Relaxed surfaces of BaSr3Ni4 (P3m1)

Miller indices refer to the conventional cell with roughly a = 4.2 Å, c = 15.2 Å. A slab's termination, or an adsorbate's site, needn't be the most stable one. Unless it was free, the lattice is the bulk crystal's, which may come from another functional.

A (0001) slab (1 Ba, 4 Ni and 3 Sr atoms, net moment 0.2 μB), relaxed in r2SCAN with the first 2 atoms held:
8
Lattice="4.1082 0 0 -2.0541 3.5578 0 0 0 27.8292" pbc="T T F"
Sr 0 2.372 11.995
Sr 2.054 1.186 15.96
Ba 0 2.372 7.926
Ni 0 0 9.98
Ni 2.054 1.186 9.983
Ni 0 0 17.971
Ni 0 2.372 17.967
Sr 2.054 1.186 19.894

A (0001) slab (1 Ba, 4 Ni and 3 Sr atoms, net moment 0.2 μB), relaxed in r2SCAN with the first 2 atoms held:
8
Lattice="4.1082 0 0 -2.0541 3.5578 0 0 0 28.0623" pbc="T T F"
Sr 2.054 1.186 11.869
Ba 0 2.372 16.067
Sr 2.054 1.186 7.937
Ni 0 0 9.861
Ni 0 2.372 9.864
Ni 0 0 18.197
Ni 2.054 1.186 18.196
Sr 0 2.372 20.128
